Relaxed structures from a DFT study of C on O's site in ZnO (P63mc)

They can include metastable forms and reference structures, such as a clean host or a free molecule. Learned potentials proposed many of the starting structures, and made any amorphous part.

A periodic cell (CO149Zn150, charge -1, net moment 1 μB), relaxed in DD-r2SCAN (23.1% exact exchange):
300
Lattice="16.1289 0 0 -8.0644 13.968 0 0 0 15.5288" pbc="T T T"
Zn -0.029 1.889 0.013
Zn 3.254 1.889 0.013
Zn -1.623 4.668 0.003
Zn 1.612 4.659 0.005
Zn 4.847 4.668 0.003
Zn -0.001 7.451 0.002
Zn 3.226 7.451 0.002
Zn 1.612 10.245 0.001
Zn 0.007 13.047 0
Zn 3.218 13.047 0
O -4.834 10.239 1.946
O 8.059 10.239 1.946
O -6.452 13.034 1.908
O -0.019 1.878 1.987
O 3.244 1.878 1.987
O 6.461 1.871 1.964
O 9.677 1.869 1.968
O 12.893 1.871 1.964
O -1.618 4.663 1.976
O 1.612 4.661 1.978
O 4.843 4.663 1.976
O 8.065 4.661 1.969
O 11.288 4.661 1.969
O -3.226 7.447 1.968
O 0 7.45 1.975
O 3.225 7.45 1.975
O 6.45 7.448 1.968
O 9.677 7.448 1.955
O -1.607 10.243 1.967
O 1.612 10.244 1.973
O 4.832 10.243 1.967
O -3.213 13.044 1.959
O 0.005 13.043 1.971
O 3.219 13.043 1.971
O 6.438 13.044 1.959
Zn 1.612 0.925 2.524
Zn -4.845 12.113 2.531
Zn 8.069 12.113 2.531
Zn 4.849 0.935 2.579
Zn 8.066 0.937 2.586
Zn 11.287 0.937 2.586
Zn 14.505 0.935 2.579
Zn -0.003 3.734 2.595
Zn 3.227 3.734 2.595
Zn 6.454 3.729 2.588
Zn 9.677 3.73 2.586
Zn 12.9 3.729 2.588
Zn -1.615 6.522 2.592
Zn 1.612 6.52 2.593
Zn 4.84 6.522 2.592
Zn 8.067 6.524 2.582
Zn 11.286 6.524 2.582
Zn -3.227 9.315 2.57
Zn 0 9.312 2.589
Zn 3.224 9.312 2.589
Zn 6.452 9.315 2.57
Zn 9.677 9.317 2.553
Zn -1.61 12.107 2.574
Zn 1.612 12.107 2.588
Zn 4.835 12.107 2.574
O 1.612 0.931 4.511
O 4.844 0.935 4.548
O 14.509 0.935 4.548
O -3.22 9.306 4.541
O 6.444 9.306 4.541
O 9.677 9.306 4.525
O -4.834 12.102 4.512
O -1.606 12.101 4.545
O 4.83 12.101 4.545
O 8.058 12.102 4.512
O 8.065 0.934 4.557
O 11.288 0.934 4.557
O 0 3.728 4.564
O 3.225 3.728 4.564
O 6.453 3.726 4.56
O 9.677 3.727 4.559
O 12.901 3.726 4.56
O -1.613 6.515 4.563
O 1.612 6.516 4.564
O 4.838 6.515 4.563
O 8.065 6.519 4.555
O 11.289 6.519 4.555
O 0.002 9.308 4.559
O 3.223 9.308 4.559
O 1.612 12.104 4.558
Zn -4.84 10.241 5.134
Zn 8.065 10.241 5.134
Zn -6.452 13.036 5.116
Zn -3.227 13.035 5.141
Zn 6.451 13.035 5.141
Zn 0.007 1.853 5.155
Zn 3.217 1.853 5.155
Zn 6.45 1.863 5.178
Zn 9.677 1.865 5.178
Zn 12.904 1.863 5.178
Zn -1.613 4.652 5.183
Zn 1.612 4.652 5.186
Zn 4.837 4.652 5.183
Zn 8.064 4.659 5.177
Zn 11.29 4.659 5.177
Zn -0.001 7.447 5.18
Zn 3.225 7.447 5.18
Zn -3.227 7.451 5.173
Zn 6.452 7.451 5.173
Zn 9.677 7.456 5.171
Zn -1.615 10.242 5.167
Zn 1.612 10.243 5.176
Zn 4.839 10.242 5.167
Zn -0.001 13.038 5.171
Zn 3.226 13.038 5.171
O 0.006 1.848 7.125
O 3.219 1.848 7.125
O 6.449 1.861 7.147
O 9.677 1.863 7.148
O 12.904 1.861 7.147
O 8.063 4.656 7.147
O 11.291 4.656 7.147
O -3.223 7.443 7.143
O 0.001 7.444 7.149
O 3.223 7.444 7.149
O 6.447 7.443 7.143
O 9.677 7.449 7.141
O -4.838 10.223 7.1
O -1.613 10.238 7.136
O 1.612 10.24 7.145
O 4.837 10.238 7.136
O 8.063 10.222 7.1
O -6.452 13.022 7.08
O -3.214 13.04 7.106
O 0.002 13.038 7.139
O 3.222 13.038 7.139
O 6.438 13.04 7.106
O -1.608 4.646 7.152
O 1.612 4.645 7.154
O 4.832 4.646 7.152
Zn -4.835 12.096 7.696
Zn 8.059 12.096 7.696
Zn 1.612 0.898 7.756
Zn 4.829 0.924 7.759
Zn 8.061 0.93 7.765
Zn 11.292 0.93 7.765
Zn 14.525 0.924 7.759
Zn 0.003 3.699 7.771
Zn 3.221 3.699 7.771
Zn 6.45 3.721 7.768
Zn 9.677 3.726 7.766
Zn 12.903 3.721 7.768
Zn -1.612 6.51 7.766
Zn 1.612 6.507 7.768
Zn 4.837 6.51 7.766
Zn 8.065 6.521 7.764
Zn 11.288 6.521 7.764
Zn -3.232 9.312 7.756
Zn -0.003 9.309 7.762
Zn 3.227 9.309 7.762
Zn 6.456 9.312 7.756
Zn 9.677 9.321 7.756
Zn -1.617 12.104 7.75
Zn 1.612 12.104 7.76
Zn 4.841 12.104 7.75
O -4.794 12.073 9.635
O 8.018 12.073 9.634
O 1.612 0.866 9.709
O 4.83 0.929 9.726
O 8.062 0.934 9.734
O 11.291 0.934 9.734
O 14.523 0.929 9.726
O 0.005 3.692 9.739
O 3.219 3.692 9.739
O 6.452 3.724 9.737
O 9.677 3.728 9.735
O 12.901 3.724 9.737
O -1.61 6.504 9.735
O 1.612 6.503 9.737
O 4.834 6.504 9.735
O 8.067 6.522 9.734
O 11.287 6.522 9.734
O -3.219 9.302 9.723
O 0.002 9.303 9.731
O 3.222 9.303 9.731
O 6.444 9.302 9.723
O 9.677 9.323 9.724
O -1.6 12.099 9.714
O 1.612 12.102 9.728
O 4.825 12.099 9.714
Zn -3.222 7.446 10.349
Zn 6.446 7.446 10.349
Zn -1.614 10.243 10.344
Zn 1.612 10.241 10.348
Zn 4.838 10.243 10.344
Zn -3.235 13.024 10.332
Zn -0.002 13.036 10.347
Zn 3.227 13.036 10.347
Zn 6.459 13.024 10.332
Zn 0.035 1.812 10.382
Zn 3.189 1.812 10.382
Zn 6.438 1.856 10.353
Zn 9.677 1.864 10.352
Zn 12.916 1.856 10.353
Zn -1.6 4.636 10.352
Zn 1.612 4.634 10.355
Zn 4.825 4.636 10.352
Zn 8.062 4.66 10.353
Zn 11.292 4.66 10.353
Zn 0.001 7.441 10.35
Zn 3.224 7.441 10.35
Zn 9.677 7.468 10.352
Zn -4.831 10.257 10.354
Zn 8.056 10.257 10.354
Zn -6.452 12.915 10.372
O 0.001 1.899 12.344
O 3.223 1.899 12.344
O 6.455 1.878 12.323
O 9.677 1.876 12.322
O 12.899 1.878 12.323
O -1.617 4.666 12.321
O 1.612 4.67 12.325
O 4.842 4.666 12.321
O 8.067 4.673 12.324
O 11.287 4.673 12.324
O -3.22 7.448 12.318
O 0.002 7.447 12.321
O 3.223 7.447 12.321
O 6.444 7.448 12.318
O 9.677 7.486 12.322
O -4.795 10.245 12.318
O -1.592 10.235 12.315
O 1.612 10.241 12.32
O 4.816 10.235 12.315
O 8.02 10.245 12.318
O 0.028 13.047 12.315
O 3.197 13.047 12.315
C -6.452 13.051 12.337
O -3.104 13.056 12.292
O 6.329 13.056 12.292
Zn 4.822 0.934 12.924
Zn 8.061 0.938 12.93
Zn 11.292 0.938 12.93
Zn 14.531 0.934 12.923
Zn -0.001 3.739 12.946
Zn 3.225 3.739 12.946
Zn 6.453 3.735 12.936
Zn 9.677 3.736 12.936
Zn 12.901 3.735 12.936
Zn -1.613 6.521 12.939
Zn 1.612 6.52 12.944
Zn 4.838 6.521 12.939
Zn 8.071 6.542 12.931
Zn 11.283 6.542 12.931
Zn -3.212 9.314 12.936
Zn 0.007 9.304 12.94
Zn 3.218 9.304 12.94
Zn 6.437 9.314 12.936
Zn 9.677 9.387 12.912
Zn -1.565 12.094 12.942
Zn 1.612 12.101 12.942
Zn 4.789 12.094 12.942
Zn -4.784 12.193 12.866
Zn 8.009 12.193 12.866
Zn 1.612 0.898 13.044
O 4.85 0.944 14.906
O 8.07 0.937 14.906
O 11.284 0.937 14.906
O 14.504 0.944 14.906
O 6.457 3.737 14.91
O 9.677 3.733 14.91
O 12.897 3.737 14.91
O -0.009 3.752 14.921
O 3.234 3.752 14.921
O -1.614 6.526 14.912
O 1.612 6.525 14.917
O 4.838 6.526 14.912
O 8.065 6.526 14.905
O 11.289 6.526 14.905
O -3.213 9.307 14.909
O 0.005 9.31 14.912
O 3.22 9.31 14.912
O 6.437 9.307 14.909
O 9.677 9.322 14.893
O -4.799 12.102 14.899
O -1.592 12.105 14.914
O 1.612 12.104 14.914
O 4.817 12.105 14.914
O 8.024 12.102 14.899
O 1.612 1.003 15.028
Zn -6.452 13.039 15.414
Zn 6.458 1.871 15.518
Zn 9.677 1.872 15.523
Zn 12.896 1.871 15.518
Zn 8.067 4.667 15.525
Zn 11.287 4.667 15.525
Zn -3.228 7.453 15.524
Zn 6.453 7.453 15.524
Zn 9.677 7.468 15.508
Zn -1.609 10.245 15.523
Zn 4.834 10.245 15.523
Zn -4.834 10.255 15.492
Zn 8.058 10.255 15.492
Zn -3.215 13.046 15.509
Zn 6.44 13.045 15.509

A periodic cell (CO149Zn150, net moment 2 μB), relaxed in r2SCAN:
300
Lattice="16.1778 0 0 -8.0889 14.0103 0 0 0 15.6339" pbc="T T T"
Zn 9.706 1.86 -0.001
Zn -3.235 7.457 0.005
Zn -0.001 7.472 0
Zn 3.235 7.472 0
Zn 6.469 7.457 0.005
Zn 9.706 7.452 0.001
Zn -4.853 10.236 0.025
Zn 8.087 10.236 0.025
Zn -1.618 10.27 0.005
Zn 1.617 10.274 0.002
Zn 4.852 10.27 0.005
Zn -3.225 13.074 0.008
Zn 0.001 13.072 0.001
Zn 3.233 13.072 0
Zn 6.459 13.074 0.008
O 0.002 1.866 1.954
O 3.232 1.866 1.954
O 6.471 1.865 1.97
O 9.706 1.863 1.978
O 12.941 1.865 1.97
O -1.621 4.668 1.974
O 1.617 4.673 1.971
O 4.855 4.668 1.974
O 8.088 4.664 1.976
O 11.324 4.664 1.976
O -3.237 7.466 1.982
O -0.001 7.472 1.978
O 3.236 7.472 1.978
O 6.471 7.466 1.982
O 9.706 7.462 1.979
O -4.855 10.26 1.998
O -1.619 10.272 1.983
O 1.617 10.274 1.98
O 4.853 10.272 1.983
O 8.089 10.259 1.998
O -6.472 13.078 1.957
O -3.232 13.074 1.984
O 0 13.073 1.979
O 3.234 13.073 1.979
O 6.466 13.074 1.984
Zn 1.617 0.931 2.59
Zn 4.85 0.935 2.594
Zn 8.086 0.931 2.605
Zn 11.326 0.931 2.605
Zn 14.562 0.935 2.594
Zn 0 3.733 2.589
Zn 3.234 3.733 2.589
Zn 6.471 3.731 2.602
Zn 9.706 3.731 2.604
Zn 12.941 3.731 2.602
Zn -1.617 6.534 2.606
Zn 1.617 6.539 2.603
Zn 4.851 6.534 2.606
Zn 8.088 6.53 2.608
Zn 11.324 6.53 2.608
Zn -3.231 9.333 2.615
Zn 0 9.34 2.608
Zn 3.234 9.34 2.609
Zn 6.465 9.333 2.615
Zn 9.706 9.325 2.62
Zn -4.857 12.139 2.59
Zn -1.616 12.14 2.611
Zn 1.617 12.142 2.61
Zn 4.85 12.14 2.611
Zn 8.091 12.139 2.59
O 1.617 0.941 4.569
O 4.855 0.935 4.571
O 8.088 0.933 4.583
O 11.324 0.933 4.583
O 14.557 0.935 4.571
O -0.002 3.743 4.567
O 3.236 3.743 4.567
O 6.471 3.734 4.58
O 9.706 3.734 4.583
O 12.941 3.734 4.58
O -1.619 6.541 4.583
O 1.617 6.544 4.58
O 4.853 6.541 4.583
O 8.089 6.536 4.586
O 11.323 6.536 4.586
O -3.235 9.341 4.592
O -0.001 9.344 4.586
O 3.235 9.344 4.586
O 6.469 9.341 4.592
O 9.706 9.336 4.595
O -4.854 12.143 4.572
O -1.618 12.143 4.588
O 1.617 12.145 4.588
O 4.852 12.143 4.588
O 8.088 12.143 4.572
Zn -0.007 1.875 5.188
Zn 3.241 1.875 5.188
Zn 6.47 1.867 5.21
Zn 9.706 1.866 5.21
Zn 12.942 1.867 5.21
Zn -1.619 4.672 5.204
Zn 1.617 4.673 5.198
Zn 4.854 4.672 5.204
Zn 8.088 4.667 5.211
Zn 11.324 4.667 5.211
Zn -3.238 7.472 5.214
Zn -0.001 7.475 5.21
Zn 3.236 7.475 5.21
Zn 6.472 7.472 5.214
Zn 9.706 7.468 5.218
Zn -4.854 10.278 5.209
Zn -1.618 10.277 5.218
Zn 1.617 10.276 5.214
Zn 4.852 10.277 5.218
Zn 8.088 10.278 5.209
Zn -6.472 13.079 5.189
Zn -3.239 13.078 5.203
Zn -0.002 13.077 5.217
Zn 3.236 13.077 5.217
Zn 6.473 13.078 5.203
O -0.018 1.887 7.162
O 3.252 1.887 7.162
O 6.47 1.868 7.188
O 9.706 1.867 7.189
O 12.942 1.868 7.188
O -1.625 4.68 7.182
O 1.617 4.68 7.176
O 4.859 4.68 7.182
O 8.089 4.67 7.189
O 11.323 4.67 7.189
O -3.241 7.479 7.191
O -0.002 7.479 7.188
O 3.237 7.479 7.188
O 6.475 7.479 7.191
O 9.706 7.475 7.195
O -4.858 10.284 7.189
O -1.621 10.281 7.196
O 1.617 10.278 7.193
O 4.855 10.281 7.196
O 8.092 10.284 7.189
O -6.472 13.093 7.167
O -3.24 13.081 7.183
O -0.004 13.076 7.196
O 3.238 13.076 7.196
O 6.474 13.081 7.183
Zn 1.617 0.965 7.749
Zn 4.85 0.936 7.815
Zn 8.087 0.936 7.818
Zn 11.325 0.936 7.818
Zn 14.562 0.936 7.815
Zn -0.003 3.75 7.803
Zn 3.237 3.75 7.803
Zn 6.469 3.737 7.814
Zn 9.706 3.735 7.816
Zn 12.943 3.737 7.814
Zn -1.621 6.546 7.813
Zn 1.617 6.546 7.812
Zn 4.855 6.546 7.813
Zn 8.089 6.538 7.818
Zn 11.323 6.538 7.818
Zn -3.242 9.347 7.818
Zn -0.003 9.346 7.818
Zn 3.237 9.346 7.818
Zn 6.476 9.347 7.818
Zn 9.706 9.344 7.819
Zn -1.627 12.149 7.824
Zn 1.617 12.146 7.82
Zn 4.861 12.149 7.824
Zn -4.862 12.154 7.805
Zn 8.096 12.154 7.805
O 1.617 1.017 9.71
O 4.846 0.929 9.796
O 8.086 0.934 9.796
O 11.326 0.934 9.796
O 14.566 0.929 9.796
O 6.469 3.733 9.793
O 9.706 3.732 9.794
O 12.943 3.733 9.793
O -0.006 3.766 9.779
O 3.24 3.766 9.779
O 8.089 6.536 9.796
O 11.323 6.536 9.796
O -1.624 6.553 9.791
O 1.617 6.555 9.79
O 4.858 6.553 9.791
O 9.706 9.343 9.798
O -3.247 9.353 9.796
O -0.004 9.351 9.796
O 3.238 9.351 9.796
O 6.481 9.353 9.796
O 1.617 12.149 9.8
O -4.884 12.164 9.783
O -1.637 12.151 9.805
O 4.871 12.151 9.805
O 8.118 12.164 9.783
Zn -0.005 1.897 10.397
Zn 3.239 1.897 10.397
Zn 6.465 1.865 10.421
Zn 9.706 1.864 10.422
Zn 12.947 1.865 10.421
Zn -1.626 4.685 10.416
Zn 1.617 4.685 10.412
Zn 4.86 4.685 10.416
Zn 8.088 4.667 10.42
Zn 11.324 4.667 10.42
Zn -3.244 7.483 10.419
Zn -0.004 7.481 10.419
Zn 3.238 7.481 10.419
Zn 6.478 7.483 10.419
Zn 9.706 7.474 10.421
Zn -4.864 10.297 10.425
Zn -1.625 10.279 10.423
Zn 1.617 10.279 10.422
Zn 4.859 10.279 10.423
Zn 8.098 10.297 10.425
Zn -3.263 13.073 10.442
Zn -0.008 13.076 10.422
Zn 3.242 13.076 10.422
Zn 6.497 13.073 10.442
Zn -6.472 13.186 10.399
O 6.457 1.847 12.4
O 12.955 1.847 12.4
O -0.02 1.917 12.378
O 3.254 1.917 12.378
O 9.706 1.854 12.401
O -1.628 4.677 12.393
O 1.617 4.688 12.392
O 4.862 4.677 12.393
O 8.086 4.651 12.399
O 11.326 4.651 12.399
O 9.706 7.444 12.399
O -3.236 7.455 12.397
O -0.003 7.478 12.398
O 3.237 7.478 12.398
O 6.47 7.455 12.397
O -4.837 10.216 12.403
O 8.071 10.216 12.403
O -1.618 10.27 12.402
O 1.617 10.277 12.4
O 4.852 10.27 12.402
O -3.285 13.036 12.426
O 6.519 13.037 12.426
C -6.472 13.068 12.4
O -0.012 13.068 12.402
O 3.246 13.068 12.402
Zn 1.617 0.981 12.929
Zn 4.828 0.913 13.017
Zn 8.083 0.928 13.026
Zn 11.329 0.928 13.026
Zn 14.584 0.913 13.017
Zn 6.465 3.719 13.021
Zn 9.706 3.723 13.026
Zn 12.947 3.719 13.021
Zn -0.005 3.769 13.025
Zn 3.239 3.769 13.025
Zn -1.616 6.538 13.028
Zn 4.85 6.538 13.028
Zn 8.085 6.519 13.026
Zn 11.327 6.519 13.026
Zn 1.617 6.553 13.025
Zn -3.216 9.312 13.037
Zn 0.002 9.344 13.03
Zn 3.232 9.344 13.03
Zn 6.45 9.312 13.037
Zn 9.706 9.309 13.028
Zn -1.632 12.137 13.03
Zn 1.617 12.146 13.025
Zn 4.866 12.137 13.03
Zn -4.895 12.054 13.092
Zn 8.129 12.054 13.092
O 1.617 0.931 14.938
O 4.849 0.925 14.997
O 8.087 0.929 15.005
O 11.325 0.929 15.005
O 14.563 0.925 14.997
O 0.002 3.737 15.001
O 3.233 3.737 15.001
O 6.468 3.728 15
O 9.706 3.727 15.005
O 12.944 3.728 15
O -1.614 6.533 15.006
O 1.617 6.541 15.003
O 4.849 6.533 15.006
O 8.085 6.526 15.005
O 11.327 6.526 15.005
O -3.23 9.325 15.014
O 0 9.339 15.008
O 3.234 9.339 15.008
O 6.464 9.325 15.014
O 9.706 9.322 15.009
O -1.614 12.136 15.008
O 1.617 12.14 15.003
O 4.848 12.136 15.008
O -4.834 12.109 15.061
O 8.068 12.109 15.061
Zn 0.008 1.861 15.607
Zn 3.226 1.861 15.607
Zn 6.466 1.86 15.626
Zn 12.946 1.86 15.626
Zn -1.62 4.664 15.631
Zn 1.617 4.674 15.628
Zn 4.854 4.664 15.631
Zn 8.087 4.657 15.631
Zn 11.325 4.657 15.631
Zn -6.472 13.075 15.602

A periodic cell (CO149Zn150, charge -1, net moment 1 μB), relaxed in r2SCAN:
300
Lattice="16.1778 0 0 -8.0889 14.0103 0 0 0 15.6339" pbc="T T T"
Zn -0.028 1.893 0.014
Zn 3.263 1.893 0.014
Zn -1.627 4.681 0.006
Zn 1.617 4.672 0.007
Zn 4.861 4.681 0.006
Zn 8.091 4.682 -0.001
Zn 11.321 4.682 -0.001
Zn -0.001 7.472 0.005
Zn 3.235 7.472 0.005
Zn 1.617 10.275 0.004
Zn 0.007 13.087 0.003
Zn 3.227 13.087 0.003
O -6.472 13.074 1.92
O -0.018 1.883 1.995
O 3.252 1.883 1.995
O 6.48 1.877 1.974
O 9.706 1.875 1.978
O 12.932 1.877 1.974
O -1.623 4.676 1.985
O 1.617 4.675 1.987
O 4.857 4.676 1.985
O 8.09 4.675 1.98
O 11.322 4.675 1.98
O -3.236 7.47 1.978
O 0 7.472 1.985
O 3.235 7.472 1.985
O 6.47 7.47 1.978
O 9.706 7.471 1.964
O -4.849 10.27 1.956
O -1.612 10.273 1.977
O 1.617 10.275 1.984
O 4.846 10.273 1.977
O 8.083 10.27 1.956
O -3.223 13.084 1.968
O 0.006 13.083 1.981
O 3.229 13.083 1.981
O 6.457 13.084 1.968
Zn 1.617 0.928 2.548
Zn 4.863 0.938 2.598
Zn 8.09 0.94 2.607
Zn 11.322 0.94 2.607
Zn 14.549 0.938 2.598
Zn -0.002 3.745 2.615
Zn 3.237 3.745 2.615
Zn 6.473 3.74 2.609
Zn 9.706 3.741 2.607
Zn 12.939 3.74 2.609
Zn -1.62 6.542 2.613
Zn 1.617 6.539 2.614
Zn 4.855 6.542 2.613
Zn 8.092 6.544 2.604
Zn 11.321 6.544 2.604
Zn -3.237 9.343 2.59
Zn 0 9.34 2.61
Zn 3.234 9.34 2.61
Zn 6.471 9.343 2.59
Zn 9.706 9.346 2.573
Zn -4.858 12.149 2.552
Zn -1.615 12.143 2.595
Zn 1.617 12.143 2.609
Zn 4.849 12.143 2.594
Zn 8.093 12.149 2.552
O 1.617 0.935 4.54
O -4.848 12.138 4.539
O 8.082 12.138 4.539
O 4.859 0.939 4.575
O 8.089 0.937 4.585
O 11.323 0.937 4.585
O 14.553 0.939 4.575
O -0.001 3.739 4.592
O 3.235 3.739 4.592
O 6.472 3.738 4.588
O 9.706 3.738 4.587
O 12.94 3.738 4.588
O -1.618 6.535 4.591
O 1.617 6.535 4.592
O 4.853 6.535 4.591
O 8.089 6.539 4.583
O 11.323 6.539 4.583
O -3.229 9.334 4.568
O 0.002 9.336 4.587
O 3.232 9.336 4.587
O 6.464 9.334 4.568
O 9.706 9.334 4.552
O -1.61 12.138 4.572
O 1.617 12.141 4.586
O 4.844 12.138 4.572
Zn 0.006 1.859 5.194
Zn 3.228 1.859 5.194
Zn 6.469 1.868 5.217
Zn 9.706 1.87 5.216
Zn 12.943 1.868 5.217
Zn -1.618 4.666 5.221
Zn 1.617 4.666 5.224
Zn 4.852 4.666 5.221
Zn 8.088 4.673 5.215
Zn 11.324 4.673 5.215
Zn -3.237 7.473 5.212
Zn -0.001 7.469 5.218
Zn 3.235 7.469 5.218
Zn 6.471 7.474 5.212
Zn 9.706 7.479 5.21
Zn -4.855 10.272 5.172
Zn -1.62 10.273 5.206
Zn 1.617 10.273 5.214
Zn 4.854 10.273 5.206
Zn 8.089 10.272 5.172
Zn -6.472 13.075 5.152
Zn -3.236 13.075 5.179
Zn -0.001 13.078 5.209
Zn 3.236 13.078 5.209
Zn 6.47 13.075 5.179
O -4.853 10.253 7.145
O 8.087 10.253 7.145
O -6.472 13.062 7.123
O 0.005 1.854 7.171
O 3.229 1.854 7.171
O 6.468 1.867 7.193
O 9.706 1.869 7.193
O 12.944 1.867 7.193
O -1.612 4.66 7.198
O 1.617 4.659 7.2
O 4.847 4.66 7.198
O 8.087 4.671 7.193
O 11.325 4.671 7.193
O -3.233 7.466 7.189
O 0.001 7.466 7.195
O 3.233 7.466 7.195
O 6.467 7.466 7.189
O 9.706 7.472 7.187
O -1.618 10.269 7.182
O 1.617 10.271 7.191
O 4.852 10.269 7.182
O -3.223 13.08 7.151
O 0.002 13.077 7.185
O 3.232 13.077 7.185
O 6.457 13.08 7.151
Zn -4.85 12.134 7.749
Zn 8.084 12.133 7.749
Zn 1.617 0.901 7.808
Zn 4.843 0.926 7.816
Zn 8.086 0.933 7.821
Zn 11.326 0.933 7.821
Zn 14.569 0.926 7.816
Zn 0.003 3.71 7.827
Zn 3.232 3.71 7.827
Zn 6.47 3.733 7.824
Zn 9.706 3.737 7.822
Zn 12.942 3.733 7.824
Zn -1.617 6.53 7.822
Zn 1.617 6.527 7.824
Zn 4.852 6.53 7.822
Zn 8.09 6.542 7.82
Zn 11.323 6.542 7.82
Zn -3.242 9.342 7.814
Zn -0.003 9.337 7.818
Zn 3.237 9.337 7.818
Zn 6.477 9.341 7.814
Zn 9.706 9.35 7.813
Zn -1.622 12.141 7.807
Zn 1.617 12.141 7.816
Zn 4.857 12.141 7.807
O -4.811 12.114 9.694
O 8.046 12.114 9.694
O 1.617 0.87 9.768
O 4.845 0.932 9.791
O 8.087 0.937 9.797
O 11.325 0.937 9.797
O 14.567 0.932 9.791
O 0.005 3.702 9.803
O 3.229 3.702 9.803
O 6.472 3.735 9.8
O 9.706 3.74 9.798
O 12.94 3.735 9.8
O -1.615 6.524 9.798
O 1.617 6.522 9.8
O 4.85 6.524 9.798
O 8.092 6.542 9.797
O 11.32 6.542 9.797
O -3.231 9.332 9.788
O 0.002 9.331 9.795
O 3.232 9.331 9.795
O 6.466 9.332 9.788
O 9.706 9.354 9.789
O -1.607 12.136 9.778
O 1.617 12.139 9.791
O 4.841 12.136 9.778
Zn 6.457 1.861 10.426
Zn 9.706 1.869 10.425
Zn 12.955 1.861 10.426
Zn 1.617 4.648 10.428
Zn -1.605 4.65 10.425
Zn 4.84 4.65 10.425
Zn 8.086 4.674 10.426
Zn 11.326 4.674 10.426
Zn -3.232 7.471 10.422
Zn 0.001 7.463 10.424
Zn 3.234 7.463 10.424
Zn 6.466 7.47 10.422
Zn 9.706 7.493 10.425
Zn -4.847 10.295 10.428
Zn -1.619 10.274 10.417
Zn 1.617 10.272 10.421
Zn 4.854 10.274 10.417
Zn 8.082 10.295 10.428
Zn -3.248 13.062 10.407
Zn -0.003 13.075 10.42
Zn 3.237 13.075 10.42
Zn 6.482 13.062 10.407
Zn 0.036 1.817 10.454
Zn 3.198 1.817 10.454
Zn -6.472 12.962 10.451
O 0.007 1.896 12.424
O 3.227 1.896 12.424
O 6.473 1.883 12.403
O 9.706 1.882 12.402
O 12.939 1.883 12.403
O -1.62 4.678 12.402
O 1.617 4.681 12.405
O 4.855 4.678 12.402
O 8.091 4.689 12.404
O 11.321 4.689 12.404
O -3.23 7.472 12.399
O 0.002 7.468 12.402
O 3.232 7.468 12.402
O 6.464 7.472 12.399
O 9.706 7.512 12.403
O -4.811 10.285 12.401
O -1.597 10.265 12.396
O 1.617 10.271 12.4
O 4.831 10.265 12.396
O 8.045 10.285 12.401
C -6.472 13.082 12.403
O -3.115 13.094 12.375
O 0.028 13.087 12.395
O 3.206 13.087 12.395
O 6.35 13.094 12.375
Zn 4.837 0.936 13.013
Zn 8.085 0.941 13.021
Zn 11.327 0.941 13.021
Zn 14.575 0.936 13.013
Zn 0 3.745 13.035
Zn 3.234 3.745 13.035
Zn 6.473 3.747 13.026
Zn 9.706 3.748 13.027
Zn 12.939 3.747 13.026
Zn -1.619 6.54 13.029
Zn 1.617 6.538 13.035
Zn 4.853 6.54 13.029
Zn 8.096 6.564 13.021
Zn 11.316 6.564 13.021
Zn -3.224 9.345 13.026
Zn 0.007 9.33 13.031
Zn 3.227 9.33 13.031
Zn 6.458 9.345 13.026
Zn 9.706 9.418 13.002
Zn -1.569 12.129 13.033
Zn 1.617 12.136 13.033
Zn 4.803 12.129 13.033
Zn -4.81 12.242 12.957
Zn 8.044 12.242 12.957
Zn 1.617 0.878 13.128
O 4.865 0.947 15.002
O 8.094 0.94 15.003
O 11.318 0.94 15.003
O 14.547 0.947 15.002
O 6.476 3.748 15.008
O 9.706 3.745 15.007
O 12.936 3.748 15.008
O -0.009 3.761 15.017
O 3.244 3.761 15.017
O -1.619 6.546 15.009
O 1.617 6.543 15.014
O 4.853 6.546 15.009
O 8.09 6.546 15.002
O 11.322 6.546 15.002
O -3.223 9.336 15.006
O 0.005 9.338 15.01
O 3.23 9.338 15.01
O 6.457 9.336 15.006
O 9.706 9.351 14.99
O -4.815 12.14 14.995
O -1.597 12.141 15.012
O 1.617 12.14 15.012
O 4.832 12.141 15.012
O 8.049 12.14 14.995
O 1.617 1.002 15.117
Zn -6.472 13.077 15.53
Zn 6.477 1.877 15.626
Zn 9.706 1.878 15.631
Zn 12.935 1.877 15.626
Zn -3.238 7.475 15.632
Zn 6.473 7.476 15.632
Zn 9.706 7.491 15.616
Zn -4.849 10.287 15.6
Zn -1.614 10.276 15.631
Zn 4.849 10.276 15.631
Zn 8.083 10.287 15.6
Zn -3.225 13.085 15.617
Zn 6.459 13.085 15.617
